Relaxed surfaces of ThY8N4C2F6 (Cm)

Miller indices refer to the conventional cell with roughly a = 6.2 Å, b = 10.8 Å, c = 9.5 Å, beta = 102.5°. A slab's termination, or an adsorbate's site, needn't be the most stable one. Unless it was free, the lattice is the bulk crystal's, which may come from another functional.

A (001) slab (4 C, 12 F, 8 N, 2 Th and 16 Y atoms), relaxed in r2SCAN with the first 18 atoms held:
42
Lattice="6.2042 0 0 -3.1021 5.3839 0 0 0 32.7808" pbc="T T F"
N 2.074 0 13.389
N 5.156 1.808 13.404
N 2.054 3.576 13.404
Y 4.114 0 14.598
Y 1.032 1.808 14.585
Y 4.134 3.576 14.585
F 0 0 15.66
F 3.092 1.799 15.667
F -0.01 3.585 15.667
F 4.124 0 17.114
F 1.026 1.794 17.131
F 4.128 3.59 17.131
Y 0.002 0 18.323
Y 3.093 1.812 18.319
Y -0.009 3.572 18.319
N 2.064 0 19.581
C 5.152 1.785 19.627
C 2.05 3.599 19.627
F 0.011 0 7.834
F 3.112 1.792 7.845
F 0.01 3.592 7.845
Y 2.085 0 9.006
Y -1.022 1.812 8.998
Y 2.08 3.572 8.998
N 4.152 0 10.287
C 1.034 1.784 10.336
C -2.068 3.599 10.336
Th 6.19 0 11.783
Y 3.104 1.793 11.787
Y 0.002 3.591 11.787
Th 4.103 0 21.091
Y 1.018 1.792 21.099
Y 4.12 3.592 21.099
N 6.188 0 22.699
N 3.071 1.815 22.713
N -0.031 3.569 22.713
Y 2.028 0 23.875
Y 5.15 1.808 23.877
Y 2.047 3.576 23.877
F 4.109 0 25.04
F 1.008 1.79 25.044
F 4.11 3.593 25.044

A (13-3) slab (10 C, 30 F, 20 N, 5 Th and 40 Y atoms), relaxed in r2SCAN with the first 21 atoms held:
105
Lattice="10.7515 0 0 3.5542 12.4523 0 0 0 25.558" pbc="T T F"
F 1.795 0.766 12.529
F 5.372 0.765 12.517
F 8.951 0.77 12.523
N 5.346 10.143 12.467
N 12.525 10.147 12.492
N 8.917 10.158 12.484
Y 3.539 11.729 12.453
Y 7.147 11.718 12.46
Y 10.717 11.734 12.477
Y 3.562 8.265 12.779
Y 7.147 8.263 12.776
Th 10.718 8.256 12.775
N 8.951 6.447 13.017
C 5.36 6.471 12.974
C 12.518 6.483 12.987
F 1.784 3.238 13.095
F 5.364 3.225 13.105
F 8.951 3.239 13.096
Y 3.564 4.824 13.091
Y 7.166 4.821 13.081
Y 10.749 4.804 13.068
F 5.349 8.959 7.719
F 8.931 8.973 7.718
F 12.526 9 7.775
F 12.515 11.984 7.804
Y 3.541 7.463 7.936
Y 7.162 7.465 7.934
Y 10.729 7.513 7.972
N 1.753 5.943 8.081
N 5.359 5.938 8.059
N 8.951 5.952 8.09
Th 10.733 4.152 8.175
Y 3.603 4.149 8.303
Y 7.129 4.163 8.306
F 5.318 11.702 8.312
F 8.968 11.697 8.331
Y 3.597 0.735 8.53
Y 7.167 0.759 8.525
C 5.387 2.349 8.475
C 1.75 2.354 8.474
Y 10.748 0.701 8.554
N 8.978 2.356 8.561
F 3.444 11.191 10.042
N 3.559 8.088 10.14
N 7.156 8.11 10.134
N 10.707 8.065 10.131
Y 12.524 9.581 10.13
Y 5.341 9.68 10.057
Y 8.928 9.675 10.052
F 7.136 11.187 10.12
F 10.842 11.196 10.062
Y 1.786 6.204 10.519
Th 5.349 6.226 10.518
Y 8.938 6.227 10.529
C 10.742 4.384 10.631
N 3.574 4.343 10.718
C 7.153 4.388 10.714
F 3.581 1.141 10.764
F 7.164 1.126 10.753
F 10.75 1.12 10.766
Y 5.378 2.733 10.801
Y 1.797 2.752 10.799
Y 8.942 2.767 10.824
Y 1.779 1.396 14.737
Y 5.355 1.395 14.729
Y 8.961 1.377 14.744
N 3.529 12.295 14.784
N 7.148 12.282 14.798
F 3.57 2.972 14.899
F 7.161 2.958 14.896
F 10.739 2.954 14.889
N 10.71 12.276 14.857
Th 5.331 10.32 14.996
Y 8.929 10.335 14.997
Y 12.524 10.335 15.011
C 7.147 8.556 15.315
C 10.731 8.553 15.312
N 3.562 8.533 15.36
Y 5.363 6.935 15.453
Y 8.932 6.949 15.459
Y 12.541 6.948 15.45
F 3.568 5.323 15.845
F 7.135 5.316 15.806
F 10.759 5.301 15.809
N 1.79 1.781 16.972
N 5.357 1.752 16.978
N 8.937 1.773 16.989
Y 3.554 3.349 17.124
Y 7.158 3.394 17.101
Y 10.753 3.358 17.111
Y 3.572 12.384 17.232
Y 7.11 12.371 17.195
C 5.358 10.719 17.412
N 8.955 10.733 17.418
C 12.483 10.726 17.438
Th 10.703 12.362 17.36
Y 10.736 9.008 17.581
Y 3.552 9.063 17.627
Y 7.158 9.071 17.608
F 5.364 7.546 17.809
F 12.528 7.537 17.794
F 8.929 7.553 17.808
F 5.368 4.424 17.947
F 8.947 4.473 17.889
F 1.774 4.446 17.958

A (201) slab (8 C, 24 F, 16 N, 4 Th and 32 Y atoms), relaxed in r2SCAN with the first 42 atoms held:
84
Lattice="10.7679 0 0 5.3839 10.6524 0 0 0 25.3657" pbc="T T F"
F 3.585 6.414 10.519
F 7.183 6.414 10.519
F 10.768 6.404 10.525
Y 5.384 4.983 10.891
Y 8.96 4.963 10.902
Y 12.576 4.963 10.902
N 3.576 3.433 11.22
N 7.192 3.433 11.22
N 10.768 3.41 11.23
Th 5.384 1.518 11.337
Y 1.793 1.515 11.352
Y 8.975 1.515 11.352
N 5.384 10.333 11.527
C 8.983 10.38 11.538
C 12.553 10.38 11.538
Y 7.196 8.73 11.812
Y 10.768 8.728 11.823
Y 14.34 8.73 11.812
F 5.384 7.176 12.125
F 8.974 7.189 12.137
F 12.561 7.189 12.137
F 5.384 4.893 13.235
F 8.969 4.904 13.229
F 12.567 4.904 13.229
Y 3.576 3.452 13.612
Y 7.192 3.452 13.612
Y 10.768 3.472 13.601
N 1.808 1.922 13.929
N 5.384 1.9 13.939
N 8.96 1.922 13.929
Th 10.768 0.008 14.047
Y 3.591 0.005 14.061
Y 7.177 0.005 14.061
N 10.768 8.823 14.236
C 7.169 8.87 14.247
C 14.367 8.87 14.247
Y 5.384 7.218 14.533
Y 8.956 7.22 14.521
Y 12.58 7.22 14.521
F 3.59 5.678 14.846
F 7.178 5.678 14.846
F 10.768 5.665 14.835
F 5.384 7.513 7.327
F 8.977 7.495 7.307
F 12.559 7.495 7.307
Y 3.593 6.426 8.248
Y 7.174 6.426 8.248
Y 10.768 6.483 8.265
Th 10.768 2.979 8.617
N 5.384 4.919 8.624
N 8.967 4.931 8.629
N 12.568 4.931 8.629
Y 3.624 3 8.829
Y 7.143 3 8.829
C 1.776 1.314 8.918
N 5.384 1.282 8.908
C 8.992 1.314 8.918
Y 8.963 10.342 9.119
Y 12.573 10.342 9.119
F 7.188 8.627 9.188
F 10.768 8.62 9.182
F 14.348 8.627 9.188
Y 5.384 10.296 9.173
F 10.768 3.434 16.014
F 3.631 3.452 16.033
F 7.137 3.452 16.033
Y 5.384 1.885 16.237
Y 1.821 1.884 16.303
Y 8.947 1.884 16.303
N 3.594 0.345 16.48
N 7.174 0.345 16.48
N 10.768 0.368 16.482
Y 7.169 9.164 16.643
Y 14.366 9.164 16.643
N 5.384 7.237 16.822
Th 10.768 9.174 16.752
C 8.981 7.32 16.865
C 12.555 7.32 16.865
Y 3.599 5.73 17.128
Y 7.169 5.73 17.128
Y 10.768 5.654 17.118
F 8.941 4.272 17.759
F 12.595 4.272 17.759
F 5.384 4.426 17.902

A (101) slab (10 C, 30 F, 20 N, 5 Th and 40 Y atoms), relaxed in r2SCAN with the first 21 atoms held:
105
Lattice="10.7679 0 0 0 12.4612 0 0 0 25.526" pbc="T T F"
F 0 5.361 12.442
F 3.59 5.371 12.457
F 7.178 5.371 12.457
Y 1.812 6.946 12.474
Y 5.384 6.942 12.485
Y 8.956 6.946 12.474
N 0 8.573 12.545
C 3.599 8.616 12.566
C 7.169 8.616 12.566
Y 1.793 10.401 12.773
Th 5.384 10.408 12.759
Y 8.975 10.401 12.773
F 0 2.891 13.029
F 3.585 2.903 13.026
F 7.183 2.903 13.026
Y 1.808 1.403 13.084
Y 5.384 1.425 13.077
Y 8.96 1.403 13.084
N 0 12.278 13.066
N 3.576 12.302 13.061
N 7.192 12.302 13.061
F 0 6.564 7.612
F 3.59 6.582 7.626
F 7.178 6.582 7.626
F 0 9.692 7.74
F 3.582 9.676 7.759
F 7.186 9.676 7.759
Y 1.808 11.189 7.949
Y 8.96 11.189 7.949
Y 5.384 11.15 7.986
C 3.593 0.408 8.121
C 7.175 0.408 8.121
Th 5.384 2.069 8.136
N 0 0.384 8.151
Y 1.764 2.031 8.36
Y 9.004 2.031 8.36
Y 1.79 5.472 8.434
Y 8.978 5.472 8.434
Y 5.384 5.542 8.451
N 0 3.88 8.578
N 3.575 3.908 8.566
N 7.193 3.908 8.566
F 1.796 7.438 9.739
F 8.971 7.438 9.739
F 5.384 7.466 9.716
Y 0 9.061 10.112
Y 3.566 9.077 10.105
Y 7.202 9.077 10.105
C 1.79 10.688 10.239
N 5.384 10.669 10.209
C 8.978 10.688 10.239
Y 3.593 0.017 10.542
Y 7.175 0.017 10.542
Th 0 0.005 10.563
N 5.384 1.96 10.701
F 1.795 5.087 10.657
F 5.384 5.104 10.656
F 8.973 5.087 10.657
N 1.815 1.968 10.756
N 8.953 1.968 10.756
Y 0 3.538 10.82
Y 3.586 3.512 10.805
Y 7.181 3.512 10.805
Y 0 4.877 14.717
F 1.802 3.26 14.804
F 5.384 3.29 14.765
F 8.965 3.26 14.804
Y 3.577 4.896 14.757
Y 7.191 4.896 14.757
C 1.794 6.521 14.836
C 8.974 6.521 14.836
N 5.384 6.486 14.924
Th 0 8.366 14.993
Y 3.584 8.361 15.031
Y 7.184 8.361 15.031
F 5.384 0.879 15.412
N 1.846 10.225 15.402
N 5.384 10.249 15.408
N 8.922 10.225 15.402
Y 0 11.736 15.409
F 1.672 0.876 15.51
F 9.096 0.876 15.51
Y 3.562 11.814 15.482
Y 7.206 11.814 15.482
Y 5.384 2.823 16.976
Y 1.773 2.897 17.029
Y 8.995 2.897 17.029
N 0 4.485 16.979
C 3.587 4.501 17.083
C 7.181 4.501 17.083
F 3.556 1.405 17.229
F 7.212 1.405 17.229
Y 1.761 6.295 17.234
Y 9.007 6.295 17.234
Th 5.384 6.298 17.396
N 0 8.073 17.456
N 3.612 8.097 17.462
N 7.156 8.097 17.462
Y 1.816 9.606 17.596
Y 8.952 9.606 17.596
Y 5.384 9.673 17.571
F 0 1.679 17.785
F 0 11.121 17.76
F 3.58 11.125 17.822
F 7.188 11.125 17.822

A (13-1) slab (8 C, 24 F, 16 N, 4 Th and 32 Y atoms), relaxed in r2SCAN with the first 30 atoms held:
84
Lattice="10.1749 0 0 -3.7672 10.0699 0 0 0 27.579" pbc="T T F"
C 6.743 2.54 11.59
N 5.45 5.865 11.598
C 4.231 9.243 11.573
Y 8.925 1.44 12.277
Th 7.659 4.805 12.269
Y 6.413 8.151 12.273
N 1.053 0.396 12.919
N -0.207 3.74 12.943
N -1.458 7.124 12.942
F 5.301 0.076 13.139
F 4.028 3.43 13.139
F 2.79 6.788 13.137
Y 1.724 2.576 13.679
Y 0.465 5.921 13.703
Y -0.791 9.263 13.68
Y 5.977 2.234 13.896
Y 4.713 5.607 13.906
Y 3.457 8.945 13.876
F 3.542 1.325 14.471
F 2.288 4.694 14.469
F 1.032 8.045 14.461
N 7.961 1.071 14.632
C 6.743 4.449 14.607
C 5.487 7.816 14.623
Th -0.004 0.011 15.302
Y -1.25 3.357 15.307
Y -2.506 6.716 15.31
N 1.053 2.33 15.975
N -0.202 5.672 15.952
N -1.463 9.015 15.976
Y 4.682 1.679 8.04
Y 3.406 5.111 8.017
Y 2.089 8.482 8.019
F 1.349 4.282 8.329
F 0.084 7.605 8.341
F 2.567 1.067 8.382
C 5.306 3.869 8.633
N 6.58 0.537 8.744
C 4.068 7.309 8.663
Th 5.14 9.582 9.264
Y 7.58 2.853 9.352
Y 6.335 6.193 9.362
N -1.663 5.116 10.027
N -0.395 1.745 10.071
N -2.916 8.479 10.053
F 4.091 1.497 10.248
F 2.83 4.9 10.217
F 1.549 8.248 10.22
Y 0.399 3.955 10.386
Y -0.859 7.343 10.41
Y 1.675 0.63 10.5
Y 4.655 3.64 10.906
Y 3.414 7.027 10.922
Y 5.945 0.31 10.959
F 2.211 2.761 11.368
F 0.937 6.083 11.375
F -0.306 9.433 11.391
F 5.401 2.001 16.247
F 4.129 5.41 16.219
F 2.879 8.751 16.233
Y 3.037 1.145 16.685
Y 1.755 4.502 16.652
Y 0.52 7.851 16.652
Y 6.024 4.176 17.086
Y 4.802 7.531 17.133
Y 7.277 0.84 17.23
F 3.525 3.26 17.354
F 2.276 6.614 17.427
F 1.011 9.93 17.399
C 8.188 3.125 17.577
N 6.957 6.408 17.562
C 5.677 9.787 17.592
Y 0.091 1.951 18.226
Y -2.42 8.649 18.187
Th -1.205 5.301 18.352
N 1.125 4.268 18.833
N -0.188 7.611 18.805
N 2.491 0.945 18.912
F 5 3.811 19.22
F 3.9 6.995 19.249
F 6.172 0.596 19.266
Y 2.981 3.104 19.578
Y 0.487 9.693 19.606
Y 1.88 6.445 19.664

A (11-1) slab (6 C, 18 F, 12 N, 3 Th and 24 Y atoms), relaxed in r2SCAN with the first 26 atoms held:
63
Lattice="6.2137 0 0 2.0563 9.9649 0 0 0 30.3888" pbc="T T F"
F 5.164 6.912 12.296
Y 6.209 1.289 12.54
F 3.098 5.541 12.829
N 4.128 9.842 13.095
Y 5.179 4.535 13.206
Y 6.212 8.659 13.534
N 1.007 3.432 13.632
F 2.055 7.553 13.968
Th 3.091 1.923 14.205
F 6.2 6.185 14.489
C 5.16 0.559 14.745
Y 2.046 5.181 14.891
Y 3.071 9.307 15.224
N 4.133 4.064 15.32
F 5.156 8.178 15.644
Y 6.2 2.573 15.888
F 3.082 6.829 16.167
C 2.067 1.198 16.409
Y 5.151 5.826 16.538
Y 6.196 9.953 16.896
N 1.024 4.711 16.965
F 2.047 8.837 17.315
Y 3.093 3.214 17.56
F 6.195 7.467 17.848
N 5.169 1.802 18.114
Y 2.063 6.46 18.225
F 6.501 3.298 7.781
Y 2.179 2.311 8.384
N 7.478 7.825 8.453
Y 3.061 6.706 8.685
F 5.076 5.542 8.923
N 4.115 1.536 9.046
Th 8.02 9.837 9.106
F 2.903 4.24 9.168
Y 5.241 3.289 9.727
C 3.986 8.513 9.806
Y 6.113 7.261 10.091
N 1.091 2.096 10.332
F 2.126 6.166 10.658
Y 3.066 0.577 10.906
F 6.228 4.911 11.133
C 7.223 9.24 11.351
Y 2.083 3.888 11.522
Y 3.087 7.992 11.896
N 4.141 2.829 11.977
Y 1.033 0.601 18.494
N 4.078 5.353 18.615
F 5.095 9.517 18.97
Th 6.173 3.788 19.198
F 2.992 8.225 19.618
C 2.033 2.433 19.856
Y 5.22 7.253 19.911
Y 4.034 1.222 20.434
N 7.203 5.966 20.361
Y 3.098 4.529 20.817
F 6.655 8.835 20.792
C 5.244 3.232 21.378
N 4.156 6.448 21.657
Y 2.229 7.591 21.695
Y 1.033 1.908 21.991
F 2.404 9.775 22.208
F 2.938 0.806 22.284
Y 5.857 5.192 22.426
